Relaxed structures from a DFT study of TiN (Fm-3m); under a constant hydrostatic tension of 2 GPa, in tension along [111]

They can include metastable forms, forms that only their symmetry keeps from distorting, and reference structures, such as a clean host or a free molecule. Many lattices were held, and may come from another functional.

The crystal (TiN), relaxed in r2SCAN with its tensile strain held at 1% and its other strains free, under a hydrostatic tension of 2 GPa:
{"group": "R-3m", "cell": {"a": 2.992, "c": 7.419}, "sites": [["N", "3b", 0, 0, 0.5], ["Ti", "3a", 0, 0, 0]]}

The crystal (TiN), relaxed in r2SCAN with its tensile strain held at 2.5% and its other strains free, under a hydrostatic tension of 2 GPa:
{"group": "R-3m", "cell": {"a": 2.982, "c": 7.529}, "sites": [["N", "3b", 0, 0, 0.5], ["Ti", "3a", 0, 0, 0]]}

The crystal (TiN), relaxed in r2SCAN with its tensile strain held at 5% and its other strains free, under a hydrostatic tension of 2 GPa:
{"group": "R-3m", "cell": {"a": 2.966, "c": 7.713}, "sites": [["N", "3b", 0, 0, 0.5], ["Ti", "3a", 0, 0, 0]]}

The crystal (TiN), relaxed in r2SCAN with its tensile strain held at 7.5% and its other strains free, under a hydrostatic tension of 2 GPa:
{"group": "R-3m", "cell": {"a": 2.953, "c": 7.897}, "sites": [["N", "3b", 0, 0, 0.5], ["Ti", "3a", 0, 0, 0]]}

The crystal (TiN), relaxed in r2SCAN with its tensile strain held at 10% and its other strains free, under a hydrostatic tension of 2 GPa:
{"group": "R-3m", "cell": {"a": 2.941, "c": 8.08}, "sites": [["N", "3b", 0, 0, 0.5], ["Ti", "3a", 0, 0, 0]]}

The crystal (TiN), relaxed in r2SCAN with its tensile strain held at 12.5% and its other strains free, under a hydrostatic tension of 2 GPa:
{"group": "R-3m", "cell": {"a": 2.93, "c": 8.264}, "sites": [["N", "3b", 0, 0, 0.5], ["Ti", "3a", 0, 0, 0]]}

The crystal (TiN), relaxed in r2SCAN with its tensile strain held at 15% and its other strains free, under a hydrostatic tension of 2 GPa:
{"group": "R-3m", "cell": {"a": 2.921, "c": 8.448}, "sites": [["N", "3b", 0, 0, 0.5], ["Ti", "3a", 0, 0, 0]]}

The crystal (TiN), relaxed in r2SCAN with its tensile strain held at 17.5% and its other strains free, under a hydrostatic tension of 2 GPa:
{"group": "R-3m", "cell": {"a": 2.914, "c": 8.631}, "sites": [["N", "3b", 0, 0, 0.5], ["Ti", "3a", 0, 0, 0]]}

The crystal (TiN), relaxed in r2SCAN with its tensile strain held at 20% and its other strains free, under a hydrostatic tension of 2 GPa:
{"group": "R-3m", "cell": {"a": 2.907, "c": 8.815}, "sites": [["N", "3b", 0, 0, 0.5], ["Ti", "3a", 0, 0, 0]]}

The crystal (TiN), relaxed in r2SCAN with its tensile strain held at 22.5% and its other strains free, under a hydrostatic tension of 2 GPa:
{"group": "R-3m", "cell": {"a": 2.903, "c": 8.998}, "sites": [["N", "3b", 0, 0, 0.5], ["Ti", "3a", 0, 0, 0]]}

The crystal (TiN), relaxed in r2SCAN with its tensile strain held at 25% and its other strains free, under a hydrostatic tension of 2 GPa:
{"group": "R-3m", "cell": {"a": 2.899, "c": 9.182}, "sites": [["N", "3b", 0, 0, 0.5], ["Ti", "3a", 0, 0, 0]]}

The crystal (TiN), relaxed in r2SCAN with its tensile strain held at 27.5% and its other strains free, under a hydrostatic tension of 2 GPa:
{"group": "R-3m", "cell": {"a": 2.896, "c": 9.366}, "sites": [["N", "3b", 0, 0, 0.5], ["Ti", "3a", 0, 0, 0]]}

The crystal (TiN), relaxed in r2SCAN with its tensile strain held at 30% and its other strains free, under a hydrostatic tension of 2 GPa:
{"group": "R-3m", "cell": {"a": 2.894, "c": 9.549}, "sites": [["N", "3b", 0, 0, 0.5], ["Ti", "3a", 0, 0, 0]]}

The crystal (TiN), relaxed in r2SCAN with its tensile strain held at 32.5% and its other strains free, under a hydrostatic tension of 2 GPa:
{"group": "R-3m", "cell": {"a": 2.893, "c": 9.733}, "sites": [["N", "3b", 0, 0, 0.5], ["Ti", "3a", 0, 0, 0]]}

The crystal (TiN), relaxed in r2SCAN with its tensile strain held at 35% and its other strains free, under a hydrostatic tension of 2 GPa:
{"group": "R-3m", "cell": {"a": 2.893, "c": 9.917}, "sites": [["N", "3b", 0, 0, 0.5], ["Ti", "3a", 0, 0, 0]]}

The crystal (TiN), relaxed in r2SCAN with its tensile strain held at 37.5% and its other strains free, under a hydrostatic tension of 2 GPa:
{"group": "R-3m", "cell": {"a": 2.893, "c": 10.1}, "sites": [["N", "3b", 0, 0, 0.5], ["Ti", "3a", 0, 0, 0]]}

The crystal (TiN), relaxed in r2SCAN with its tensile strain held at 40% and its other strains free, under a hydrostatic tension of 2 GPa:
{"group": "R-3m", "cell": {"a": 2.892, "c": 10.284}, "sites": [["N", "3b", 0, 0, 0.5], ["Ti", "3a", 0, 0, 0]]}

The crystal (TiN), relaxed in r2SCAN with its tensile strain held at 45% and its other strains free, under a hydrostatic tension of 2 GPa:
{"group": "R-3m", "cell": {"a": 2.889, "c": 10.651}, "sites": [["N", "3b", 0, 0, 0.5], ["Ti", "3a", 0, 0, 0]]}

The crystal (TiN), relaxed in r2SCAN with its tensile strain held at 47.5% and its other strains free, under a hydrostatic tension of 2 GPa:
{"group": "R-3m", "cell": {"a": 2.878, "c": 10.835}, "sites": [["N", "3b", 0, 0, 0.5], ["Ti", "3a", 0, 0, 0]]}

The crystal (TiN), relaxed in r2SCAN with its tensile strain held at 42.5% and its other strains free, under a hydrostatic tension of 2 GPa:
{"group": "R-3m", "cell": {"a": 2.89, "c": 10.468}, "sites": [["N", "3b", 0, 0, 0.5], ["Ti", "3a", 0, 0, 0]]}

The crystal (TiN), relaxed in PBEsol with its tensile strain held at 1% and its other strains free, under a hydrostatic tension of 2 GPa:
{"group": "R-3m", "cell": {"a": 2.972, "c": 7.37}, "sites": [["N", "3b", 0, 0, 0.5], ["Ti", "3a", 0, 0, 0]]}

The crystal (TiN), relaxed in PBEsol with its tensile strain held at 2.5% and its other strains free, under a hydrostatic tension of 2 GPa:
{"group": "R-3m", "cell": {"a": 2.961, "c": 7.48}, "sites": [["N", "3b", 0, 0, 0.5], ["Ti", "3a", 0, 0, 0]]}

The crystal (TiN), relaxed in PBEsol with its tensile strain held at 5% and its other strains free, under a hydrostatic tension of 2 GPa:
{"group": "R-3m", "cell": {"a": 2.945, "c": 7.662}, "sites": [["N", "3b", 0, 0, 0.5], ["Ti", "3a", 0, 0, 0]]}

The crystal (TiN), relaxed in PBEsol with its tensile strain held at 7.5% and its other strains free, under a hydrostatic tension of 2 GPa:
{"group": "R-3m", "cell": {"a": 2.93, "c": 7.845}, "sites": [["N", "3b", 0, 0, 0.5], ["Ti", "3a", 0, 0, 0]]}

The crystal (TiN), relaxed in PBEsol with its tensile strain held at 10% and its other strains free, under a hydrostatic tension of 2 GPa:
{"group": "R-3m", "cell": {"a": 2.917, "c": 8.027}, "sites": [["N", "3b", 0, 0, 0.5], ["Ti", "3a", 0, 0, 0]]}

The crystal (TiN), relaxed in PBEsol with its tensile strain held at 12.5% and its other strains free, under a hydrostatic tension of 2 GPa:
{"group": "R-3m", "cell": {"a": 2.906, "c": 8.21}, "sites": [["N", "3b", 0, 0, 0.5], ["Ti", "3a", 0, 0, 0]]}

The crystal (TiN), relaxed in PBEsol with its tensile strain held at 15% and its other strains free, under a hydrostatic tension of 2 GPa:
{"group": "R-3m", "cell": {"a": 2.896, "c": 8.392}, "sites": [["N", "3b", 0, 0, 0.5], ["Ti", "3a", 0, 0, 0]]}

The crystal (TiN), relaxed in PBEsol with its tensile strain held at 17.5% and its other strains free, under a hydrostatic tension of 2 GPa:
{"group": "R-3m", "cell": {"a": 2.887, "c": 8.575}, "sites": [["N", "3b", 0, 0, 0.5], ["Ti", "3a", 0, 0, 0]]}

The crystal (TiN), relaxed in PBEsol with its tensile strain held at 20% and its other strains free, under a hydrostatic tension of 2 GPa:
{"group": "R-3m", "cell": {"a": 2.88, "c": 8.757}, "sites": [["N", "3b", 0, 0, 0.5], ["Ti", "3a", 0, 0, 0]]}

The crystal (TiN), relaxed in PBEsol with its tensile strain held at 22.5% and its other strains free, under a hydrostatic tension of 2 GPa:
{"group": "R-3m", "cell": {"a": 2.874, "c": 8.939}, "sites": [["N", "3b", 0, 0, 0.5], ["Ti", "3a", 0, 0, 0]]}

The crystal (TiN), relaxed in PBEsol with its tensile strain held at 25% and its other strains free, under a hydrostatic tension of 2 GPa:
{"group": "R-3m", "cell": {"a": 2.869, "c": 9.122}, "sites": [["N", "3b", 0, 0, 0.5], ["Ti", "3a", 0, 0, 0]]}

The crystal (TiN), relaxed in PBEsol with its tensile strain held at 27.5% and its other strains free, under a hydrostatic tension of 2 GPa:
{"group": "R-3m", "cell": {"a": 2.865, "c": 9.304}, "sites": [["N", "3b", 0, 0, 0.5], ["Ti", "3a", 0, 0, 0]]}

The crystal (TiN), relaxed in PBEsol with its tensile strain held at 30% and its other strains free, under a hydrostatic tension of 2 GPa:
{"group": "R-3m", "cell": {"a": 2.862, "c": 9.487}, "sites": [["N", "3b", 0, 0, 0.5], ["Ti", "3a", 0, 0, 0]]}

The crystal (TiN), relaxed in PBEsol with its tensile strain held at 32.5% and its other strains free, under a hydrostatic tension of 2 GPa:
{"group": "R-3m", "cell": {"a": 2.86, "c": 9.669}, "sites": [["N", "3b", 0, 0, 0.5], ["Ti", "3a", 0, 0, 0]]}

The crystal (TiN), relaxed in PBEsol with its tensile strain held at 35% and its other strains free, under a hydrostatic tension of 2 GPa:
{"group": "R-3m", "cell": {"a": 2.858, "c": 9.852}, "sites": [["N", "3b", 0, 0, 0.5], ["Ti", "3a", 0, 0, 0]]}

The crystal (TiN), relaxed in PBEsol with its tensile strain held at 37.5% and its other strains free, under a hydrostatic tension of 2 GPa:
{"group": "R-3m", "cell": {"a": 2.856, "c": 10.034}, "sites": [["N", "3b", 0, 0, 0.5], ["Ti", "3a", 0, 0, 0]]}

The crystal (TiN), relaxed in PBEsol with its tensile strain held at 40% and its other strains free, under a hydrostatic tension of 2 GPa:
{"group": "R-3m", "cell": {"a": 2.854, "c": 10.216}, "sites": [["N", "3b", 0, 0, 0.5], ["Ti", "3a", 0, 0, 0]]}

The crystal (TiN), relaxed in PBEsol with its tensile strain held at 45% and its other strains free, under a hydrostatic tension of 2 GPa:
{"group": "R-3m", "cell": {"a": 2.842, "c": 10.581}, "sites": [["N", "3b", 0, 0, 0.5], ["Ti", "3a", 0, 0, 0]]}

The crystal (TiN), relaxed in PBEsol with its tensile strain held at 47.5% and its other strains free, under a hydrostatic tension of 2 GPa:
{"group": "R-3m", "cell": {"a": 2.827, "c": 10.764}, "sites": [["N", "3b", 0, 0, 0.5], ["Ti", "3a", 0, 0, 0]]}

The crystal (TiN), relaxed in PBEsol with its tensile strain held at 42.5% and its other strains free, under a hydrostatic tension of 2 GPa:
{"group": "R-3m", "cell": {"a": 2.848, "c": 10.399}, "sites": [["N", "3b", 0, 0, 0.5], ["Ti", "3a", 0, 0, 0]]}

The crystal (TiN), relaxed in RPBE with its tensile strain held at 1% and its other strains free, under a hydrostatic tension of 2 GPa:
{"group": "R-3m", "cell": {"a": 3.022, "c": 7.493}, "sites": [["N", "3b", 0, 0, 0.5], ["Ti", "3a", 0, 0, 0]]}

The crystal (TiN), relaxed in RPBE with its tensile strain held at 2.5% and its other strains free, under a hydrostatic tension of 2 GPa:
{"group": "R-3m", "cell": {"a": 3.012, "c": 7.605}, "sites": [["N", "3b", 0, 0, 0.5], ["Ti", "3a", 0, 0, 0]]}

The crystal (TiN), relaxed in RPBE with its tensile strain held at 5% and its other strains free, under a hydrostatic tension of 2 GPa:
{"group": "R-3m", "cell": {"a": 2.997, "c": 7.79}, "sites": [["N", "3b", 0, 0, 0.5], ["Ti", "3a", 0, 0, 0]]}

The crystal (TiN), relaxed in RPBE with its tensile strain held at 7.5% and its other strains free, under a hydrostatic tension of 2 GPa:
{"group": "R-3m", "cell": {"a": 2.983, "c": 7.976}, "sites": [["N", "3b", 0, 0, 0.5], ["Ti", "3a", 0, 0, 0]]}

The crystal (TiN), relaxed in RPBE with its tensile strain held at 10% and its other strains free, under a hydrostatic tension of 2 GPa:
{"group": "R-3m", "cell": {"a": 2.971, "c": 8.161}, "sites": [["N", "3b", 0, 0, 0.5], ["Ti", "3a", 0, 0, 0]]}

The crystal (TiN), relaxed in RPBE with its tensile strain held at 12.5% and its other strains free, under a hydrostatic tension of 2 GPa:
{"group": "R-3m", "cell": {"a": 2.961, "c": 8.347}, "sites": [["N", "3b", 0, 0, 0.5], ["Ti", "3a", 0, 0, 0]]}

The crystal (TiN), relaxed in RPBE with its tensile strain held at 15% and its other strains free, under a hydrostatic tension of 2 GPa:
{"group": "R-3m", "cell": {"a": 2.952, "c": 8.532}, "sites": [["N", "3b", 0, 0, 0.5], ["Ti", "3a", 0, 0, 0]]}

The crystal (TiN), relaxed in RPBE with its tensile strain held at 17.5% and its other strains free, under a hydrostatic tension of 2 GPa:
{"group": "R-3m", "cell": {"a": 2.945, "c": 8.718}, "sites": [["N", "3b", 0, 0, 0.5], ["Ti", "3a", 0, 0, 0]]}

The crystal (TiN), relaxed in RPBE with its tensile strain held at 20% and its other strains free, under a hydrostatic tension of 2 GPa:
{"group": "R-3m", "cell": {"a": 2.939, "c": 8.903}, "sites": [["N", "3b", 0, 0, 0.5], ["Ti", "3a", 0, 0, 0]]}

The crystal (TiN), relaxed in RPBE with its tensile strain held at 22.5% and its other strains free, under a hydrostatic tension of 2 GPa:
{"group": "R-3m", "cell": {"a": 2.935, "c": 9.089}, "sites": [["N", "3b", 0, 0, 0.5], ["Ti", "3a", 0, 0, 0]]}

The crystal (TiN), relaxed in RPBE with its tensile strain held at 25% and its other strains free, under a hydrostatic tension of 2 GPa:
{"group": "R-3m", "cell": {"a": 2.931, "c": 9.274}, "sites": [["N", "3b", 0, 0, 0.5], ["Ti", "3a", 0, 0, 0]]}

The crystal (TiN), relaxed in RPBE with its tensile strain held at 27.5% and its other strains free, under a hydrostatic tension of 2 GPa:
{"group": "R-3m", "cell": {"a": 2.929, "c": 9.46}, "sites": [["N", "3b", 0, 0, 0.5], ["Ti", "3a", 0, 0, 0]]}

The crystal (TiN), relaxed in RPBE with its tensile strain held at 30% and its other strains free, under a hydrostatic tension of 2 GPa:
{"group": "R-3m", "cell": {"a": 2.927, "c": 9.645}, "sites": [["N", "3b", 0, 0, 0.5], ["Ti", "3a", 0, 0, 0]]}

The crystal (TiN), relaxed in RPBE with its tensile strain held at 32.5% and its other strains free, under a hydrostatic tension of 2 GPa:
{"group": "R-3m", "cell": {"a": 2.927, "c": 9.831}, "sites": [["N", "3b", 0, 0, 0.5], ["Ti", "3a", 0, 0, 0]]}

The crystal (TiN), relaxed in RPBE with its tensile strain held at 35% and its other strains free, under a hydrostatic tension of 2 GPa:
{"group": "R-3m", "cell": {"a": 2.928, "c": 10.016}, "sites": [["N", "3b", 0, 0, 0.5], ["Ti", "3a", 0, 0, 0]]}

The crystal (TiN), relaxed in RPBE with its tensile strain held at 37.5% and its other strains free, under a hydrostatic tension of 2 GPa:
{"group": "R-3m", "cell": {"a": 2.928, "c": 10.202}, "sites": [["N", "3b", 0, 0, 0.5], ["Ti", "3a", 0, 0, 0]]}

The crystal (TiN), relaxed in RPBE with its tensile strain held at 40% and its other strains free, under a hydrostatic tension of 2 GPa:
{"group": "R-3m", "cell": {"a": 2.929, "c": 10.387}, "sites": [["N", "3b", 0, 0, 0.5], ["Ti", "3a", 0, 0, 0]]}

The crystal (TiN), relaxed in RPBE with its tensile strain held at 45% and its other strains free, under a hydrostatic tension of 2 GPa:
{"group": "R-3m", "cell": {"a": 2.927, "c": 10.758}, "sites": [["N", "3b", 0, 0, 0.5], ["Ti", "3a", 0, 0, 0]]}

The crystal (TiN), relaxed in RPBE with its tensile strain held at 47.5% and its other strains free, under a hydrostatic tension of 2 GPa:
{"group": "R-3m", "cell": {"a": 2.92, "c": 10.943}, "sites": [["N", "3b", 0, 0, 0.5], ["Ti", "3a", 0, 0, 0]]}

The crystal (TiN), relaxed in RPBE with its tensile strain held at 42.5% and its other strains free, under a hydrostatic tension of 2 GPa:
{"group": "R-3m", "cell": {"a": 2.927, "c": 10.572}, "sites": [["N", "3b", 0, 0, 0.5], ["Ti", "3a", 0, 0, 0]]}
